Relaxed structures: P42/mnm Bi2MgO6(101) on Fm-3m Rb2Se(111)

2 cells of Bi2MgO6(101) on 4 of Rb2Se(111), with [010] along [1-21]; the film is strained by +3.8% and +1.4% in the plane and −2.5% along its normal. The learned potential PET-MAD placed the film on the substrate, for up to three pairs of terminations. DFT then relaxed up to 6 Å on each side of the interface, with the rest of the substrate held and the rest of the film rigid, and the same atoms of each slab alone.

The interface (48 Bi, 24 Mg, 144 O, 32 Rb and 16 Se atoms), relaxed in r2SCAN+rVV10:
264
Lattice="0 9.789 0 -11.3034 0 0 0 0 57.6" pbc="T T F"
Rb -5.654 3.27 7.198
Rb -0.003 3.27 7.198
Rb -8.48 8.164 7.198
Rb -2.828 8.164 7.198
Se -5.654 0.01 8.37
Se -0.003 0.01 8.37
Se -8.48 4.905 8.37
Se -2.828 4.905 8.37
Rb -8.477 1.638 9.577
Rb -2.825 1.638 9.577
Rb -5.651 6.532 9.577
Rb 0.001 6.532 9.577
Rb -5.652 0 11.872
Rb 0 0 11.872
Rb -8.477 4.894 11.872
Rb -2.826 4.894 11.872
Se -8.477 1.632 13.026
Se -2.826 1.632 13.026
Se -5.652 6.526 13.026
Se 0 6.526 13.026
Rb -5.652 3.263 14.18
Rb 0 3.263 14.18
Rb -8.477 8.158 14.18
Rb -2.826 8.158 14.18
Rb -8.477 1.632 16.487
Rb -2.826 1.632 16.487
Rb -5.652 6.526 16.487
Rb 0 6.526 16.487
Se -5.652 3.263 17.64
Se 0 3.263 17.64
Se -8.477 8.158 17.64
Se -2.826 8.158 17.64
Rb -5.652 0 18.794
Rb 0 0 18.794
Rb -8.477 4.894 18.794
Rb -2.826 4.894 18.794
Rb -3.082 8.46 20.952
Rb -11.205 3.675 21.304
Rb -5.192 3.256 21.881
Se -0.519 0.471 21.976
Se -2.617 5.421 22.018
Rb -9.341 7.711 22.14
Se -8.126 4.652 22.537
Se -5.76 9.715 22.807
Rb -8.746 1.421 22.891
O -7.26 8.951 23.503
Rb -5.618 6.565 23.77
Rb -1.46 7.845 24.101
Rb -2.196 2.535 24.216
O -4.722 4.026 24.455
O -9.668 3.016 24.872
O -9.725 7.952 24.902
Mg -8.044 4.1 25.158
Mg -8.003 8.868 25.349
O -2.369 0.114 26.011
O -8.242 0.868 26.141
O -2.582 4.994 26.094
O -8.278 5.772 26.162
O -6.51 8.044 26.317
Bi -4.47 9.209 26.26
O -6.592 3.336 26.385
Bi -4.552 4.151 26.422
Bi -10.214 1.917 26.483
O -0.832 2.668 26.518
Bi -10.177 6.795 26.509
O -0.816 7.444 26.617
O -10.787 5.053 27.449
O -10.805 0.177 27.454
O -5.182 0.977 27.467
O -5.172 5.817 27.458
Bi -7.136 1.803 27.724
Bi -1.507 4.257 27.71
Bi -7.117 6.688 27.746
Bi -1.503 9.127 27.725
O -3.462 8.234 27.834
O -9.04 2.792 27.923
O -3.447 3.191 27.866
O -9.001 7.752 27.883
O -7.795 0.277 28.978
O -2.147 0.895 28.982
O -7.812 5.18 28.984
O -2.159 5.796 28.979
Mg -4.09 6.737 29.128
Mg -4.115 1.781 29.17
O -6.044 2.754 29.238
Mg -9.772 4.257 29.182
Mg -9.762 9.174 29.179
O -0.399 3.359 29.265
O -6.027 7.633 29.252
O -0.385 8.263 29.287
O -10.427 0.923 30.336
O -4.787 5.181 30.341
O -10.43 5.815 30.331
O -4.794 0.281 30.355
Bi -1.075 1.809 30.57
Bi -6.724 4.265 30.566
Bi -1.075 6.703 30.57
Bi -6.724 9.159 30.566
O -3 2.745 30.654
O -8.66 3.358 30.671
O -3 7.64 30.654
O -8.66 8.253 30.671
O -1.759 0.27 31.835
O -1.759 5.165 31.835
O -7.42 0.884 31.854
Bi -9.345 1.819 31.935
Bi -3.696 4.259 31.941
O -7.42 5.778 31.854
Bi -9.345 6.714 31.935
Bi -3.696 9.153 31.941
O -11.291 2.747 32.12
O -5.633 3.336 32.123
O -11.291 7.641 32.12
O -5.633 8.231 32.123
O -10.03 0.298 33.231
O -4.366 0.915 33.211
O -10.03 5.193 33.231
O -4.366 5.81 33.211
Mg -6.321 1.813 33.364
Mg -0.669 4.261 33.364
Mg -6.321 6.708 33.364
Mg -0.669 9.155 33.364
O -8.268 2.72 33.511
O -2.61 3.332 33.497
O -8.268 7.614 33.511
O -2.61 8.226 33.497
O -7.007 0.295 34.605
O -1.345 0.885 34.605
O -7.007 5.189 34.605
O -1.345 5.779 34.605
Bi -3.294 1.809 34.791
Bi -8.944 4.265 34.786
Bi -3.294 6.703 34.791
Bi -8.944 9.159 34.786
O -5.22 2.745 34.874
O -10.879 3.358 34.891
O -5.22 7.64 34.874
O -10.879 8.253 34.891
O -3.978 0.27 36.055
O -9.639 0.884 36.074
O -3.978 5.165 36.055
O -9.639 5.778 36.074
Bi -0.261 1.819 36.156
Bi -5.915 4.259 36.161
Bi -0.261 6.714 36.156
Bi -5.915 9.153 36.161
O -2.208 2.747 36.34
O -7.853 3.336 36.343
O -2.208 7.641 36.34
O -7.853 8.231 36.343
O -6.585 0.915 37.431
O -6.585 5.81 37.431
O -0.946 0.298 37.451
O -0.946 5.193 37.451
Mg -8.541 1.813 37.584
Mg -2.888 4.261 37.584
Mg -8.541 6.708 37.584
Mg -2.888 9.155 37.584
O -10.488 2.72 37.732
O -4.829 3.332 37.717
O -10.488 7.614 37.732
O -4.829 8.226 37.717
O -9.226 0.295 38.825
O -3.565 0.885 38.825
O -9.226 5.189 38.825
O -3.565 5.779 38.825
Bi -5.514 1.809 39.011
Bi -11.163 4.265 39.007
Bi -5.514 6.703 39.011
Bi -11.163 9.159 39.007
O -7.439 2.745 39.094
O -1.795 3.358 39.112
O -7.439 7.64 39.094
O -1.795 8.253 39.112
O -6.198 0.27 40.276
O -0.555 0.884 40.294
O -6.198 5.165 40.276
O -0.555 5.778 40.294
Bi -2.481 1.819 40.376
Bi -8.134 4.259 40.381
Bi -2.481 6.714 40.376
Bi -8.134 9.153 40.381
O -4.427 2.747 40.56
O -10.072 3.336 40.564
O -4.427 7.641 40.56
O -10.072 8.231 40.564
O -3.165 0.298 41.671
O -8.805 0.915 41.652
O -3.165 5.193 41.671
O -8.805 5.81 41.652
Mg -10.76 1.813 41.804
Mg -5.108 4.261 41.804
Mg -10.76 6.708 41.804
Mg -5.108 9.155 41.804
O -7.049 3.332 41.937
O -7.049 8.226 41.937
O -1.404 2.72 41.952
O -1.404 7.614 41.952
O -0.142 0.295 43.046
O -5.784 0.885 43.045
O -0.142 5.189 43.046
O -5.784 5.779 43.045
Bi -7.733 1.809 43.231
Bi -2.079 4.265 43.227
Bi -7.733 6.703 43.231
Bi -2.079 9.159 43.227
O -9.659 2.745 43.314
O -4.014 3.358 43.332
O -9.659 7.64 43.314
O -4.014 8.253 43.332
O -8.417 0.27 44.496
O -2.774 0.884 44.515
O -8.417 5.165 44.496
O -2.774 5.778 44.515
Bi -4.7 1.819 44.596
Bi -10.354 4.259 44.602
Bi -4.7 6.714 44.596
Bi -10.354 9.153 44.602
O -6.646 2.747 44.781
O -0.988 3.336 44.784
O -6.646 7.641 44.781
O -0.988 8.231 44.784
O -5.397 0.275 45.832
O -5.397 5.17 45.832
O -11.014 0.915 45.953
Mg -1.65 1.836 46.015
Mg -7.346 4.257 46.024
O -11.014 5.81 45.953
Mg -1.65 6.73 46.015
Mg -7.346 9.152 46.024
O -3.587 2.724 46.119
O -3.587 7.619 46.119
O -9.294 3.325 46.205
O -9.294 8.22 46.205
O -2.413 0.352 47.188
O -2.413 5.247 47.188
Bi -4.301 4.227 47.343
Bi -4.301 9.121 47.343
O -7.993 0.793 47.397
O -6.207 3.281 47.447
O -7.993 5.688 47.397
O -6.207 8.176 47.447
Bi -9.951 1.819 47.572
Bi -9.951 6.714 47.572
O -0.616 2.742 47.782
O -0.616 7.637 47.782
O -5.048 0.708 48.657
O -5.048 5.603 48.657
O -10.697 0.289 48.812
Bi -6.873 1.893 48.804
Bi -1.351 4.481 48.781
O -10.697 5.183 48.812
Bi -6.873 6.788 48.804
Bi -1.351 9.376 48.781
O -3.206 3.278 48.875
O -3.206 8.172 48.875
O -8.806 2.67 49.121
O -8.806 7.564 49.121
Mg -3.872 1.72 49.876
Mg -3.872 6.615 49.876
O -2.183 0.718 50.212
O -2.183 5.612 50.212
O -5.764 2.424 50.38
O -5.764 7.318 50.38

The strained slab of P42/mnm Bi2MgO6(101) alone (48 Bi, 24 Mg and 144 O atoms), relaxed in r2SCAN+rVV10:
216
Lattice="0 9.789 0 -11.3034 0 0 0 0 40.32" pbc="T T F"
O -5.655 4.866 7.368
O -5.654 9.76 7.368
O -9.259 3.153 7.54
O -9.259 8.048 7.54
Mg -7.563 4.159 7.865
Mg -7.562 9.053 7.865
O -2.624 0.241 8.644
O -2.624 5.135 8.645
O -8.236 0.824 8.873
O -0.728 2.738 8.945
Bi -4.552 4.347 8.942
O -8.236 5.718 8.872
O -0.728 7.633 8.945
Bi -4.552 9.242 8.942
Bi -10.081 2.031 8.973
Bi -10.081 6.926 8.973
O -6.381 3.156 9.098
O -6.38 8.051 9.098
O -10.817 0.3 9.975
O -10.817 5.195 9.975
Bi -1.48 4.262 10.177
Bi -1.48 9.157 10.177
O -5.224 0.821 10.312
O -3.441 3.238 10.34
O -5.224 5.715 10.313
O -3.442 8.132 10.34
Bi -7.127 1.778 10.395
Bi -7.127 6.673 10.395
O -9.018 2.801 10.561
O -9.018 7.696 10.561
O -2.136 0.881 11.546
O -2.136 5.775 11.546
O -7.846 0.291 11.637
O -7.846 5.185 11.637
Mg -4.085 1.814 11.721
Mg -9.788 4.292 11.717
Mg -4.085 6.708 11.721
Mg -9.788 9.186 11.717
O -0.412 3.358 11.797
O -0.412 8.253 11.797
O -6.037 2.721 11.924
O -6.037 7.616 11.924
O -10.449 0.899 12.946
O -10.449 5.793 12.946
O -4.782 0.306 12.979
O -4.782 5.201 12.979
Bi -1.079 1.811 13.146
Bi -6.729 4.267 13.142
Bi -1.079 6.706 13.146
Bi -6.729 9.162 13.142
O -3.005 2.748 13.229
O -8.664 3.361 13.247
O -3.005 7.642 13.229
O -8.664 8.255 13.247
O -1.763 0.273 14.411
O -7.424 0.886 14.43
O -1.763 5.167 14.411
O -7.424 5.781 14.43
Bi -9.35 1.822 14.511
Bi -3.7 4.261 14.517
Bi -9.35 6.716 14.511
Bi -3.7 9.156 14.517
O -11.296 2.75 14.696
O -5.637 3.339 14.699
O -11.296 7.644 14.696
O -5.637 8.233 14.699
O -10.034 0.301 15.807
O -4.37 0.918 15.787
O -10.034 5.196 15.807
O -4.37 5.812 15.787
Mg -6.326 1.816 15.939
Mg -0.673 4.263 15.939
Mg -6.326 6.71 15.939
Mg -0.673 9.158 15.939
O -8.272 2.722 16.087
O -2.614 3.334 16.073
O -8.272 7.617 16.087
O -2.614 8.229 16.073
O -7.011 0.297 17.181
O -1.35 0.887 17.181
O -7.011 5.192 17.181
O -1.35 5.782 17.181
Bi -3.298 1.811 17.366
O -5.224 2.748 17.45
Bi -8.948 4.267 17.362
Bi -3.298 6.706 17.366
O -5.224 7.642 17.45
Bi -8.948 9.162 17.362
O -10.883 3.361 17.467
O -10.883 8.255 17.467
O -3.983 0.273 18.631
O -9.643 0.886 18.65
O -3.983 5.167 18.631
O -9.643 5.781 18.65
Bi -0.266 1.822 18.731
Bi -5.919 4.261 18.737
Bi -0.266 6.716 18.731
Bi -5.919 9.156 18.737
O -2.212 2.75 18.916
O -7.857 3.339 18.919
O -2.212 7.644 18.916
O -7.857 8.233 18.919
O -0.95 0.301 20.027
O -6.589 0.918 20.007
O -0.95 5.196 20.027
O -6.589 5.812 20.007
Mg -8.545 1.816 20.16
Mg -2.893 4.263 20.16
Mg -8.545 6.71 20.16
Mg -2.893 9.158 20.16
O -10.492 2.722 20.307
O -4.834 3.334 20.293
O -10.492 7.617 20.307
O -4.834 8.229 20.293
O -9.23 0.297 21.401
O -3.569 0.887 21.401
O -9.23 5.192 21.401
O -3.569 5.782 21.401
Bi -5.518 1.811 21.587
Bi -11.167 4.267 21.582
Bi -5.518 6.706 21.587
Bi -11.167 9.162 21.582
O -7.443 2.748 21.67
O -1.799 3.361 21.687
O -7.443 7.642 21.67
O -1.799 8.255 21.687
O -6.202 0.273 22.852
O -0.559 0.886 22.87
O -6.202 5.167 22.852
O -0.559 5.781 22.87
Bi -2.485 1.822 22.952
Bi -8.139 4.261 22.957
Bi -2.485 6.716 22.952
Bi -8.139 9.156 22.957
O -4.431 2.75 23.136
O -10.076 3.339 23.139
O -4.431 7.644 23.136
O -10.076 8.233 23.139
O -3.169 0.301 24.247
O -8.809 0.918 24.227
O -3.169 5.196 24.247
O -8.809 5.812 24.227
Mg -10.764 1.816 24.38
Mg -5.112 4.263 24.38
Mg -10.764 6.71 24.38
Mg -5.112 9.158 24.38
O -1.408 2.722 24.528
O -7.053 3.334 24.513
O -1.408 7.617 24.528
O -7.053 8.229 24.513
O -0.146 0.297 25.622
O -5.788 0.887 25.621
O -0.146 5.192 25.622
O -5.788 5.782 25.621
Bi -7.737 1.811 25.807
Bi -2.083 4.267 25.803
Bi -7.737 6.706 25.807
Bi -2.083 9.162 25.803
O -9.663 2.748 25.89
O -4.019 3.361 25.908
O -9.663 7.642 25.89
O -4.019 8.255 25.908
O -8.421 0.273 27.072
O -2.779 0.886 27.09
O -8.421 5.167 27.072
O -2.779 5.781 27.09
Bi -4.704 1.822 27.172
Bi -10.358 4.261 27.178
Bi -4.704 6.716 27.172
Bi -10.358 9.156 27.178
O -6.65 2.75 27.356
O -0.992 3.339 27.36
O -6.65 7.644 27.356
O -0.992 8.233 27.36
O -5.402 0.278 28.408
O -5.402 5.172 28.408
O -11.018 0.918 28.529
O -11.018 5.812 28.529
Mg -1.655 1.838 28.591
Mg -7.35 4.26 28.6
Mg -1.655 6.733 28.591
Mg -7.35 9.154 28.6
O -3.591 2.727 28.695
O -3.591 7.621 28.695
O -9.299 3.328 28.781
O -9.299 8.222 28.781
O -2.417 0.355 29.764
O -2.417 5.249 29.764
Bi -4.305 4.229 29.919
Bi -4.305 9.124 29.919
O -7.998 0.796 29.973
O -6.211 3.284 30.023
O -7.998 5.69 29.973
O -6.211 8.178 30.023
Bi -9.955 1.822 30.148
Bi -9.955 6.716 30.148
O -0.62 2.745 30.358
O -0.62 7.639 30.358
O -5.052 0.711 31.233
O -5.052 5.605 31.233
O -10.701 0.291 31.388
Bi -6.877 1.896 31.38
Bi -1.355 4.484 31.357
O -10.701 5.186 31.388
Bi -6.877 6.79 31.38
Bi -1.355 9.379 31.357
O -3.21 3.28 31.451
O -3.21 8.175 31.451
O -8.81 2.672 31.697
O -8.81 7.567 31.697
Mg -3.876 1.723 32.452
Mg -3.876 6.617 32.452
O -2.187 0.72 32.788
O -2.187 5.614 32.788
O -5.768 2.426 32.956
O -5.768 7.321 32.956

The interface (48 Bi, 24 Mg, 144 O, 32 Rb and 16 Se atoms), relaxed in r2SCAN+rVV10:
264
Lattice="0 9.789 0 -11.3034 0 0 0 0 57.6" pbc="T T F"
Rb -5.654 3.27 6.995
Rb -0.003 3.27 6.995
Rb -8.48 8.164 6.995
Rb -2.828 8.164 6.995
Se -5.654 0.01 8.167
Se -0.003 0.01 8.167
Se -8.48 4.905 8.167
Se -2.828 4.905 8.167
Rb -8.477 1.638 9.374
Rb -2.825 1.638 9.374
Rb -5.651 6.532 9.374
Rb 0.001 6.532 9.374
Rb -5.652 0 11.669
Rb 0 0 11.669
Rb -8.477 4.894 11.669
Rb -2.826 4.894 11.669
Se -8.477 1.632 12.823
Se -2.826 1.632 12.823
Se -5.652 6.526 12.823
Se 0 6.526 12.823
Rb -5.652 3.263 13.976
Rb 0 3.263 13.976
Rb -8.477 8.158 13.976
Rb -2.826 8.158 13.976
Rb -8.477 1.632 16.284
Rb -2.826 1.632 16.284
Rb -5.652 6.526 16.284
Rb 0 6.526 16.284
Se -5.652 3.263 17.437
Se 0 3.263 17.437
Se -8.477 8.158 17.437
Se -2.826 8.158 17.437
Rb -5.652 0 18.591
Rb 0 0 18.591
Rb -8.477 4.894 18.591
Rb -2.826 4.894 18.591
Rb -5.552 3.458 21.046
Rb -8.538 8.11 21.105
Se -5.992 0.325 21.763
Se -11.277 9.506 21.967
Rb -3.042 8.546 22.147
Rb -10.765 2.828 23.129
Se -8.438 5.276 23.238
Se -3.059 4.169 23.372
Rb -0.374 6.241 24.087
Rb -6.092 7.67 24.057
Rb -6.084 2.667 24.338
O -2.33 8.033 24.714
Rb -0.835 0.402 25.24
O -6.516 0.109 25.641
O -0.566 3.658 25.611
O -9.801 1.757 25.722
Bi -2.575 3.335 25.893
O -6.476 4.817 25.897
O -4.09 2.034 25.975
Bi -8.338 5.583 26.03
O -9.964 6.773 26.087
O -4.872 7.058 26.21
Bi -8.235 0.76 26.402
Bi -3.053 7.662 26.514
O -3.179 4.886 27.154
Mg -5.082 0.807 27.335
Mg -10.854 3.125 27.335
O -8.99 4.073 27.301
O -3.204 9.554 27.286
Mg -5.38 5.589 27.435
O -1.472 2.182 27.478
O -1.342 7.032 27.488
O -8.972 8.999 27.461
O -6.963 1.851 27.571
O -7.248 6.579 27.591
Mg -10.744 7.84 27.64
O -0.217 9.559 28.588
O -0.179 4.646 28.675
O -5.843 9.012 28.659
O -9.642 2.09 28.803
O -5.86 4.149 28.754
O -3.924 6.678 28.823
Bi -2.139 0.784 28.873
Bi -7.806 3.237 28.901
Bi -2.096 5.527 28.908
O -4.098 1.646 28.967
Bi -7.749 8.014 28.963
O -9.697 7.105 29.1
O -2.842 4.025 30.106
O -2.785 9.016 30.133
Bi -10.395 0.685 30.235
O -8.495 4.7 30.167
Bi -4.714 8.1 30.249
O -8.443 9.559 30.17
Bi -4.804 3.121 30.291
Bi -10.427 5.599 30.314
O -0.994 1.674 30.397
O -6.737 2.23 30.426
O -1.049 6.544 30.407
O -6.597 7.064 30.422
O -11.073 4.054 31.529
O -5.434 4.671 31.549
O -11.073 8.949 31.529
O -5.434 9.566 31.549
Mg -7.377 0.709 31.681
Mg -1.726 3.156 31.681
Mg -7.377 5.603 31.681
Mg -1.726 8.051 31.681
O -9.318 1.638 31.814
O -3.673 2.25 31.829
O -9.318 6.532 31.814
O -3.673 7.144 31.829
O -8.053 4.085 32.922
O -2.411 4.675 32.923
O -8.053 8.979 32.922
O -2.411 9.569 32.923
Bi -4.348 0.705 33.104
Bi -10.002 3.161 33.109
Bi -4.348 5.599 33.104
Bi -10.002 8.055 33.109
O -6.283 1.611 33.209
O -0.624 2.224 33.192
O -6.283 6.506 33.209
O -0.624 7.119 33.192
O -5.043 4.086 34.392
O -10.686 4.7 34.373
O -5.043 8.98 34.392
O -10.686 9.594 34.373
Bi -1.319 0.711 34.479
Bi -6.969 3.151 34.473
Bi -1.319 5.605 34.479
Bi -6.969 8.045 34.473
O -3.257 1.633 34.661
O -8.915 2.223 34.658
O -3.257 6.528 34.661
O -8.915 7.117 34.658
O -1.99 4.054 35.749
O -1.99 8.949 35.749
O -7.653 4.671 35.769
O -7.653 9.566 35.769
Mg -9.596 0.709 35.902
Mg -3.945 3.156 35.902
Mg -9.596 5.603 35.902
Mg -3.945 8.051 35.902
O -0.234 1.638 36.035
O -5.892 2.25 36.049
O -0.234 6.532 36.035
O -5.892 7.144 36.049
O -10.272 4.085 37.143
O -4.631 4.675 37.143
O -10.272 8.979 37.143
O -4.631 9.569 37.143
Bi -6.567 0.705 37.324
Bi -0.918 3.161 37.329
Bi -6.567 5.599 37.324
Bi -0.918 8.055 37.329
O -8.503 1.611 37.429
O -2.844 2.224 37.412
O -8.503 6.506 37.429
O -2.844 7.119 37.412
O -7.263 4.086 38.612
O -1.602 4.7 38.593
O -7.263 8.98 38.612
O -1.602 9.594 38.593
Bi -3.539 0.711 38.699
Bi -9.188 3.151 38.694
Bi -3.539 5.605 38.699
Bi -9.188 8.045 38.694
O -5.476 1.633 38.881
O -11.134 2.223 38.878
O -5.476 6.528 38.881
O -11.134 7.117 38.878
O -4.209 4.054 39.969
O -9.873 4.671 39.989
O -4.209 8.949 39.969
O -9.873 9.566 39.989
Mg -0.512 0.709 40.122
Mg -6.164 3.156 40.122
Mg -0.512 5.603 40.122
Mg -6.164 8.051 40.122
O -2.453 1.638 40.255
O -8.111 2.25 40.27
O -2.453 6.532 40.255
O -8.111 7.144 40.27
O -1.188 4.085 41.363
O -6.85 4.675 41.364
O -1.188 8.979 41.363
O -6.85 9.569 41.364
Bi -8.787 0.705 41.545
Bi -3.137 3.161 41.549
Bi -8.787 5.599 41.545
Bi -3.137 8.055 41.549
O -10.722 1.611 41.65
O -5.063 2.224 41.632
O -10.722 6.506 41.65
O -5.063 7.119 41.632
O -9.482 4.086 42.832
O -3.821 4.7 42.814
O -9.482 8.98 42.832
O -3.821 9.594 42.814
Bi -5.758 0.711 42.919
Bi -0.104 3.151 42.914
Bi -5.758 5.605 42.919
Bi -0.104 8.045 42.914
O -7.696 1.633 43.102
O -2.05 2.223 43.098
O -7.696 6.528 43.102
O -2.05 7.117 43.098
O -6.428 4.054 44.19
O -0.789 4.671 44.209
O -6.428 8.949 44.19
O -0.789 9.566 44.209
Mg -2.731 0.709 44.342
Mg -8.384 3.156 44.342
Mg -2.731 5.603 44.342
Mg -8.384 8.051 44.342
O -4.673 1.638 44.475
O -10.331 2.25 44.49
O -4.673 6.532 44.475
O -10.331 7.144 44.49
O -3.422 4.075 45.562
O -9.066 4.688 45.562
O -3.422 8.97 45.562
O -9.066 9.582 45.562
Bi -10.995 0.704 45.767
O -1.627 1.619 45.833
O -7.281 2.245 45.837
Bi -5.345 3.158 45.773
Bi -10.995 5.598 45.767
O -1.627 6.514 45.833
O -7.281 7.14 45.837
Bi -5.345 8.053 45.773
Bi -7.983 0.753 47.084
Bi -2.328 3.115 47.076
O -0.444 4.155 47.133
O -6.093 4.612 47.127
Bi -7.983 5.648 47.084
Bi -2.328 8.009 47.076
O -0.444 9.05 47.133
O -6.093 9.507 47.127
O -9.907 1.715 47.301
O -4.25 2.147 47.3
O -9.907 6.609 47.301
O -4.25 7.042 47.3
O -8.781 4.239 48.385
O -3.129 4.516 48.38
O -8.781 9.134 48.385
O -3.129 9.411 48.38
O -6.851 1.707 48.625
O -1.202 2.165 48.627
O -6.851 6.601 48.625
O -1.202 7.06 48.627
Mg -4.991 0.658 48.694
Mg -10.646 3.208 48.696
Mg -4.991 5.553 48.694
Mg -10.646 8.102 48.696
Bi -1.962 0.614 49.765
Bi -7.614 3.251 49.772
Bi -1.962 5.509 49.765
Bi -7.614 8.145 49.772
O -6.001 4.277 50.162
O -0.347 4.489 50.163
O -6.001 9.171 50.162
O -0.347 9.383 50.163
O -3.694 1.389 50.28
O -9.347 2.473 50.281
O -3.694 6.284 50.28
O -9.347 7.368 50.281

The strained slab of P42/mnm Bi2MgO6(101) alone (48 Bi, 24 Mg and 144 O atoms), relaxed in r2SCAN+rVV10:
216
Lattice="0 9.789 0 -11.3034 0 0 0 0 38.4" pbc="T T F"
O -6.413 0.058 6.934
O -0.76 3.822 6.932
O -6.413 4.952 6.934
O -0.76 8.716 6.932
O -9.782 1.81 7.056
O -4.129 2.069 7.056
O -9.782 6.704 7.056
O -4.129 6.963 7.056
Bi -8.147 0.821 7.447
Bi -2.495 3.058 7.443
Bi -8.147 5.715 7.447
Bi -2.495 7.953 7.443
Mg -5.11 0.781 8.5
Mg -10.76 3.098 8.499
Mg -5.11 5.676 8.5
Mg -10.76 7.992 8.499
O -8.898 4.147 8.575
O -3.247 4.626 8.573
O -8.898 9.041 8.575
O -3.247 9.52 8.573
O -6.983 1.804 8.838
O -1.332 2.078 8.836
O -6.984 6.698 8.837
O -1.332 6.973 8.836
O -5.854 4.174 9.912
O -0.199 4.6 9.911
O -5.854 9.069 9.912
O -0.199 9.495 9.911
Bi -2.124 0.666 10.125
O -4.016 1.71 10.091
O -9.668 2.164 10.086
Bi -7.779 3.21 10.13
Bi -2.124 5.561 10.125
O -4.016 6.604 10.091
O -9.668 7.058 10.086
Bi -7.779 8.104 10.13
Bi -10.418 0.72 11.437
Bi -4.765 3.161 11.432
O -2.832 4.079 11.381
O -8.483 4.697 11.382
Bi -10.418 5.614 11.437
Bi -4.765 8.055 11.432
O -2.832 8.973 11.381
O -8.483 9.591 11.382
O -1.044 1.624 11.657
O -6.689 2.249 11.656
O -1.044 6.519 11.657
O -6.689 7.143 11.656
O -11.078 4.062 12.716
O -5.439 4.679 12.736
O -11.078 8.957 12.716
O -5.439 9.574 12.736
Mg -7.382 0.717 12.868
Mg -1.731 3.164 12.868
Mg -7.382 5.611 12.868
Mg -1.731 8.059 12.868
O -9.323 1.646 13.002
O -3.678 2.258 13.016
O -9.323 6.541 13.002
O -3.678 7.153 13.016
O -8.058 4.093 14.11
O -2.416 4.683 14.11
O -8.058 8.988 14.11
O -2.416 9.578 14.11
Bi -4.353 0.713 14.291
Bi -10.007 3.169 14.296
Bi -4.353 5.608 14.291
Bi -10.007 8.064 14.296
O -6.288 1.62 14.396
O -0.629 2.233 14.379
O -6.288 6.514 14.396
O -0.629 7.127 14.379
O -5.048 4.094 15.579
O -10.691 4.708 15.56
O -5.048 8.989 15.579
O -10.691 9.602 15.56
Bi -1.324 0.719 15.666
Bi -6.974 3.159 15.66
Bi -1.324 5.614 15.666
Bi -6.974 8.053 15.66
O -3.262 1.642 15.848
O -8.92 2.231 15.845
O -3.262 6.536 15.848
O -8.92 7.125 15.845
O -1.994 4.062 16.936
O -1.994 8.957 16.936
O -7.658 4.679 16.956
O -7.658 9.574 16.956
Mg -9.601 0.717 17.089
Mg -3.95 3.164 17.089
Mg -9.601 5.611 17.089
Mg -3.95 8.059 17.089
O -0.239 1.646 17.222
O -5.897 2.258 17.236
O -0.239 6.541 17.222
O -5.897 7.153 17.236
O -10.277 4.093 18.33
O -4.636 4.683 18.33
O -10.277 8.988 18.33
O -4.636 9.578 18.33
Bi -6.572 0.713 18.511
Bi -0.923 3.169 18.516
Bi -6.572 5.608 18.511
Bi -0.923 8.064 18.516
O -8.508 1.62 18.616
O -2.848 2.233 18.599
O -8.508 6.514 18.616
O -2.848 7.127 18.599
O -7.268 4.094 19.799
O -1.607 4.708 19.78
O -7.268 8.989 19.799
O -1.607 9.602 19.78
Bi -3.544 0.719 19.886
Bi -9.193 3.159 19.881
Bi -3.544 5.614 19.886
Bi -9.193 8.053 19.881
O -5.481 1.642 20.068
O -11.139 2.231 20.065
O -5.481 6.536 20.068
O -11.139 7.125 20.065
O -4.214 4.062 21.156
O -9.878 4.679 21.176
O -4.214 8.957 21.156
O -9.878 9.574 21.176
Mg -0.517 0.717 21.309
Mg -6.169 3.164 21.309
Mg -0.517 5.611 21.309
Mg -6.169 8.059 21.309
O -2.458 1.646 21.442
O -2.458 6.541 21.442
O -8.116 2.258 21.457
O -8.116 7.153 21.457
O -1.193 4.093 22.55
O -6.855 4.683 22.551
O -1.193 8.988 22.55
O -6.855 9.578 22.551
Bi -8.792 0.713 22.732
Bi -3.142 3.169 22.736
Bi -8.792 5.608 22.732
Bi -3.142 8.064 22.736
O -10.727 1.62 22.837
O -5.068 2.233 22.819
O -10.727 6.514 22.837
O -5.068 7.127 22.819
O -9.487 4.094 24.019
O -3.826 4.708 24.001
O -9.487 8.989 24.019
O -3.826 9.602 24.001
Bi -5.763 0.719 24.107
Bi -0.109 3.159 24.101
Bi -5.763 5.614 24.107
Bi -0.109 8.053 24.101
O -7.7 1.642 24.289
O -2.055 2.231 24.285
O -7.7 6.536 24.289
O -2.055 7.125 24.285
O -6.433 4.062 25.377
O -0.794 4.679 25.396
O -6.433 8.957 25.377
O -0.794 9.574 25.396
Mg -2.736 0.717 25.529
Mg -8.389 3.164 25.529
Mg -2.736 5.611 25.529
Mg -8.389 8.059 25.529
O -4.677 1.646 25.662
O -10.336 2.258 25.677
O -4.677 6.541 25.662
O -10.336 7.153 25.677
O -3.427 4.083 26.749
O -9.071 4.696 26.749
O -3.427 8.978 26.749
O -9.071 9.591 26.749
Bi -11 0.712 26.954
O -1.632 1.628 27.02
O -7.286 2.254 27.024
Bi -5.349 3.167 26.96
Bi -11 5.607 26.954
O -1.632 6.522 27.02
O -7.286 7.148 27.024
Bi -5.349 8.061 26.96
Bi -7.988 0.761 28.271
Bi -2.333 3.123 28.263
O -0.449 4.163 28.32
O -6.098 4.621 28.314
Bi -7.988 5.656 28.271
Bi -2.333 8.018 28.263
O -0.449 9.058 28.32
O -6.098 9.515 28.314
O -9.912 1.723 28.488
O -4.255 2.156 28.487
O -9.912 6.617 28.488
O -4.255 7.05 28.487
O -8.786 4.248 29.572
O -3.134 4.525 29.568
O -8.786 9.142 29.572
O -3.134 9.419 29.568
O -6.856 1.715 29.812
O -1.207 2.174 29.814
O -6.856 6.61 29.812
O -1.207 7.068 29.814
Mg -4.996 0.667 29.881
Mg -10.651 3.216 29.883
Mg -4.996 5.561 29.881
Mg -10.651 8.111 29.883
Bi -1.967 0.623 30.952
Bi -7.619 3.259 30.959
Bi -1.967 5.517 30.952
Bi -7.619 8.153 30.959
O -6.006 4.285 31.349
O -6.006 9.18 31.349
O -0.351 4.497 31.35
O -0.351 9.392 31.35
O -3.699 1.398 31.467
O -9.352 2.482 31.468
O -3.699 6.292 31.467
O -9.352 7.376 31.468
